Relaxed structures: P21/c Pt5Se4(001) on P63/mmc Ru(0001)

2 cells of Pt5Se4(001) on 10 of Ru(0001), with [010] along [1-100]; the film is strained by +2.2% and +0.8% in the plane and −1.4% along its normal. The learned potential PET-MAD placed the film on the substrate, for up to three pairs of terminations. DFT then relaxed up to 6 Å on each side of the interface, with the rest of the substrate held and the rest of the film rigid, and the same atoms of each slab alone.

The interface (30 Pt, 60 Ru and 24 Se atoms), relaxed in r2SCAN+rVV10:
114
Lattice="0 4.6751 0 -13.4958 0 0 0 0 40.32" pbc="T T F"
Ru -10.796 1.557 6.712
Ru -8.097 1.557 6.712
Ru -5.397 1.557 6.712
Ru -2.698 1.557 6.712
Ru 0.001 1.557 6.712
Ru -12.145 3.895 6.712
Ru -9.446 3.895 6.712
Ru -6.747 3.895 6.712
Ru -4.048 3.895 6.712
Ru -1.349 3.895 6.712
Ru -12.146 0.779 8.764
Ru -9.447 0.779 8.764
Ru -6.748 0.779 8.764
Ru -4.049 0.779 8.764
Ru -1.349 0.779 8.764
Ru -10.796 3.117 8.764
Ru -8.097 3.117 8.764
Ru -5.398 3.117 8.764
Ru -2.699 3.117 8.764
Ru 0 3.117 8.764
Ru -10.797 1.557 10.916
Ru -8.098 1.557 10.916
Ru -5.399 1.557 10.916
Ru -2.7 1.557 10.916
Ru -0.001 1.557 10.916
Ru -12.147 3.895 10.916
Ru -9.448 3.895 10.916
Ru -6.749 3.895 10.916
Ru -4.049 3.895 10.916
Ru -1.35 3.895 10.916
Ru -12.151 0.786 13.071
Ru -9.446 0.785 13.07
Ru -6.754 0.782 13.072
Ru -4.058 0.787 13.075
Ru -1.346 0.783 13.061
Ru -10.799 3.123 13.071
Ru -8.098 3.125 13.086
Ru -5.411 3.124 13.067
Ru -2.701 3.124 13.066
Ru 0.001 3.12 13.069
Ru -2.688 1.539 15.169
Ru -10.801 1.571 15.184
Ru -8.093 1.566 15.214
Ru -5.418 1.574 15.194
Ru -0.013 1.562 15.185
Ru -12.152 3.894 15.197
Ru -9.461 3.908 15.21
Ru -6.748 3.904 15.237
Ru -4.062 3.885 15.186
Ru -1.335 3.904 15.196
Ru -12.158 0.795 17.232
Ru -9.446 0.81 17.218
Ru -4.03 0.769 17.227
Ru -10.808 3.103 17.247
Ru -2.695 3.114 17.179
Ru -6.724 0.797 17.271
Ru -1.387 0.757 17.253
Ru -8.107 3.121 17.315
Ru -5.375 3.109 17.25
Ru -0.018 3.09 17.265
Se -5.029 1.038 19.544
Pt -9.648 4.169 19.476
Pt -2.999 4.303 19.467
Se -11.649 0.9 19.63
Se -0.962 2.931 19.651
Se -7.692 2.781 19.793
Pt -1.846 1.217 21.238
Pt -4.1 2.734 21.248
Pt -13.137 4.314 21.244
Pt -8.653 1.133 21.327
Pt -10.864 2.676 21.258
Pt -6.405 4.298 21.259
Se -2.768 4.171 22.728
Se -12.291 1.362 22.804
Se -5.514 1.369 22.781
Se -9.572 4.098 22.788
Pt -7.523 2.757 23.131
Pt -0.772 2.785 23.109
Pt -10.903 0.428 24.769
Pt -4.155 0.428 24.769
Se -8.888 1.797 25.146
Se -2.14 1.797 25.146
Se -12.916 3.713 25.075
Se -6.168 3.713 25.075
Pt -12.027 1.971 26.621
Pt -5.28 1.971 26.621
Pt -9.796 3.517 26.64
Pt -3.048 3.517 26.64
Pt -7.568 0.382 26.661
Pt -0.82 0.382 26.661
Se -10.702 0.555 28.133
Se -3.954 0.555 28.133
Se -13.421 3.314 28.209
Se -6.673 3.314 28.209
Pt -8.691 1.926 28.515
Pt -1.943 1.926 28.515
Pt -12.073 4.26 30.167
Pt -5.325 4.26 30.167
Se -7.31 1.001 30.488
Se -0.562 1.001 30.488
Se -10.033 2.906 30.485
Se -3.285 2.906 30.485
Pt -10.979 1.131 31.978
Pt -4.231 1.131 31.978
Pt -8.69 4.357 32.012
Pt -1.942 4.357 32.012
Pt -13.179 2.72 32.055
Pt -6.431 2.72 32.055
Se -11.843 4.142 33.575
Se -5.095 4.142 33.575
Se -7.85 1.353 33.676
Se -1.103 1.353 33.676
Pt -9.833 2.749 33.667
Pt -3.085 2.749 33.667

The strained slab of P21/c Pt5Se4(001) alone (30 Pt and 24 Se atoms), relaxed in r2SCAN+rVV10:
54
Lattice="0 4.6751 0 -13.4958 0 0 0 0 28" pbc="T T F"
Pt -9.776 4.306 6.94
Pt -3.028 4.306 6.94
Se -11.739 1.035 6.967
Se -4.992 1.035 6.967
Se -7.785 2.922 7.085
Se -1.037 2.922 7.085
Pt -10.905 2.724 8.627
Pt -4.157 2.724 8.627
Pt -13.173 4.342 8.589
Pt -6.425 4.342 8.589
Pt -8.654 1.248 8.662
Pt -1.906 1.248 8.662
Se -12.287 1.394 10.132
Se -5.539 1.394 10.132
Se -9.559 4.167 10.157
Se -2.812 4.167 10.157
Pt -7.524 2.806 10.475
Pt -0.776 2.806 10.475
Pt -10.918 0.463 12.131
Pt -4.17 0.463 12.131
Se -12.931 3.749 12.437
Se -6.183 3.749 12.437
Se -8.903 1.832 12.507
Se -2.155 1.832 12.507
Pt -7.583 0.417 14.022
Pt -0.835 0.417 14.022
Pt -12.043 2.006 13.982
Pt -5.295 2.006 13.982
Pt -9.811 3.552 14.002
Pt -3.063 3.552 14.002
Se -10.717 0.59 15.494
Se -3.969 0.59 15.494
Se -13.436 3.349 15.57
Se -6.688 3.349 15.57
Pt -8.706 1.961 15.876
Pt -1.958 1.961 15.876
Pt -12.088 4.295 17.528
Pt -5.34 4.295 17.528
Se -7.325 1.036 17.849
Se -0.577 1.036 17.849
Se -10.048 2.941 17.846
Se -3.3 2.941 17.846
Pt -10.994 1.166 19.339
Pt -4.246 1.166 19.339
Pt -13.194 2.755 19.416
Pt -6.446 2.755 19.416
Pt -8.705 4.392 19.373
Pt -1.957 4.392 19.373
Se -11.858 4.177 20.937
Se -5.11 4.177 20.937
Se -7.866 1.388 21.037
Se -1.118 1.388 21.037
Pt -9.848 2.784 21.028
Pt -3.1 2.784 21.028
